Relaxed structures: Fm-3m Rh(111) on R-3m NaYS2(0001)

9 cells of Rh(111) on 4 of NaYS2(0001), with [1-10] along [1-210]; the film is strained by −1.6% and −1.6% in the plane and +1.1% along its normal. The learned potential PET-MAD placed the film on the substrate, for up to three pairs of terminations. DFT then relaxed up to 6 Å on each side of the interface, with the rest of the substrate held and the rest of the film rigid, and the same atoms of each slab alone.

The interface (Na12Rh54S24Y12), relaxed in r2SCAN+rVV10:
102
Lattice="-7.9174 0 0 3.9587 -6.8567 0 0 0 46.08" pbc="T T F"
Na -2.009 -3.445 6.831
Na -3.988 -0.017 6.831
S -3.95 -4.564 8.242
S -0.016 -4.58 8.18
S -1.995 -1.152 8.18
S -5.93 -1.136 8.242
Y 1.997 -5.706 9.693
Y 0.018 -2.277 9.693
Y -2.002 -5.727 9.759
Y -3.981 -2.298 9.759
S 0.021 -6.843 11.235
S -1.959 -3.414 11.235
S 1.956 -3.441 11.236
S -0.023 -0.012 11.236
Na -3.959 -4.571 13.012
Na 0 -4.571 13.012
Na -5.938 -1.143 13.012
Na -1.979 -1.143 13.012
S -1.979 -5.714 14.774
S 1.979 -5.714 14.774
S -3.959 -2.286 14.774
S 0 -2.286 14.774
Y -1.979 -3.428 16.29
Y 1.979 -3.428 16.29
Y -3.959 0 16.29
Y 0 0 16.29
S -3.959 -4.571 17.805
S 0 -4.571 17.805
S -5.938 -1.143 17.805
S -1.979 -1.143 17.805
Na -1.979 -5.714 19.567
Na 1.979 -5.714 19.567
Na -3.959 -2.286 19.567
Na 0 -2.286 19.567
S -3.947 -6.849 21.326
S -5.928 -3.419 21.326
S -1.985 -3.429 21.337
S -3.967 -0.002 21.341
Y 0.022 -4.554 22.839
Y -1.957 -1.126 22.839
Y -3.978 -4.579 22.861
Y -5.961 -1.152 22.868
S -1.987 -5.713 24.354
S 1.993 -5.701 24.352
S -3.966 -2.285 24.353
S 0.005 -2.278 24.358
Na 0.027 -6.836 25.702
Na -1.976 -3.42 25.707
Rh -4.662 -4.935 28.287
Rh -2.022 -4.949 28.318
Rh 0.617 -4.933 28.302
Rh -5.98 -2.647 28.301
Rh -3.352 -2.64 28.318
Rh -0.694 -2.642 28.314
Rh -7.3 -0.362 28.304
Rh -2.021 -0.362 28.308
Rh -4.675 -0.368 28.375
Rh -2.023 -6.461 30.513
Rh 0.626 -6.456 30.493
Rh 3.264 -6.458 30.481
Rh -3.339 -4.177 30.475
Rh -0.697 -4.175 30.477
Rh 1.946 -4.176 30.482
Rh -4.659 -1.896 30.507
Rh -2.017 -1.888 30.479
Rh 0.628 -1.888 30.489
Rh -3.351 -5.689 32.69
Rh -0.709 -5.688 32.686
Rh 1.931 -5.691 32.684
Rh -4.668 -3.407 32.689
Rh -2.029 -3.405 32.677
Rh 0.609 -3.406 32.679
Rh -5.989 -1.12 32.695
Rh -3.348 -1.119 32.684
Rh -0.71 -1.121 32.68
Rh -4.655 -4.935 34.903
Rh -2.016 -4.935 34.903
Rh 0.623 -4.935 34.903
Rh -5.975 -2.65 34.903
Rh -3.335 -2.65 34.903
Rh -0.696 -2.65 34.903
Rh -7.294 -0.364 34.903
Rh -4.655 -0.364 34.903
Rh -2.016 -0.364 34.903
Rh -2.019 -6.466 37.084
Rh 0.62 -6.466 37.084
Rh 3.259 -6.466 37.084
Rh -3.339 -4.18 37.084
Rh -0.7 -4.18 37.084
Rh 1.939 -4.18 37.084
Rh -4.659 -1.895 37.084
Rh -2.019 -1.895 37.084
Rh 0.62 -1.895 37.084
Rh -3.337 -5.701 39.25
Rh -0.698 -5.701 39.25
Rh 1.941 -5.701 39.25
Rh -4.656 -3.416 39.25
Rh -2.017 -3.416 39.25
Rh 0.622 -3.416 39.25
Rh -5.976 -1.13 39.25
Rh -3.337 -1.13 39.25
Rh -0.698 -1.13 39.25

The strained slab of Fm-3m Rh(111) alone (Rh54), relaxed in r2SCAN+rVV10:
54
Lattice="-7.9174 0 0 3.9587 -6.8567 0 0 0 24" pbc="T T F"
Rh -4.659 -4.923 6.521
Rh -2.02 -4.923 6.521
Rh 0.619 -4.923 6.521
Rh -5.978 -2.638 6.521
Rh -3.339 -2.638 6.521
Rh -0.7 -2.638 6.521
Rh -7.298 -0.352 6.521
Rh -4.659 -0.352 6.521
Rh -2.02 -0.352 6.521
Rh -2.013 -6.451 8.692
Rh 0.627 -6.451 8.692
Rh 3.266 -6.451 8.692
Rh -3.332 -4.166 8.692
Rh -0.693 -4.166 8.692
Rh 1.946 -4.166 8.692
Rh -4.652 -1.88 8.692
Rh -2.013 -1.88 8.692
Rh 0.627 -1.88 8.692
Rh -3.348 -5.68 10.89
Rh -0.709 -5.68 10.89
Rh 1.93 -5.68 10.89
Rh -4.668 -3.394 10.89
Rh -2.029 -3.394 10.89
Rh 0.611 -3.394 10.89
Rh -5.987 -1.109 10.89
Rh -3.348 -1.109 10.89
Rh -0.709 -1.109 10.89
Rh -4.654 -4.924 13.107
Rh -2.014 -4.924 13.107
Rh 0.625 -4.924 13.107
Rh -5.973 -2.638 13.107
Rh -3.334 -2.638 13.107
Rh -0.695 -2.638 13.107
Rh -7.293 -0.353 13.107
Rh -4.654 -0.353 13.107
Rh -2.015 -0.353 13.107
Rh -2.018 -6.455 15.288
Rh 0.621 -6.455 15.288
Rh 3.26 -6.455 15.288
Rh -3.338 -4.169 15.288
Rh -0.698 -4.169 15.288
Rh 1.941 -4.169 15.288
Rh -4.657 -1.884 15.288
Rh -2.018 -1.884 15.288
Rh 0.621 -1.884 15.288
Rh -3.335 -5.69 17.454
Rh -0.696 -5.69 17.454
Rh 1.943 -5.69 17.454
Rh -4.655 -3.405 17.454
Rh -2.016 -3.405 17.454
Rh 0.623 -3.405 17.454
Rh -5.974 -1.119 17.454
Rh -3.335 -1.119 17.454
Rh -0.696 -1.119 17.454
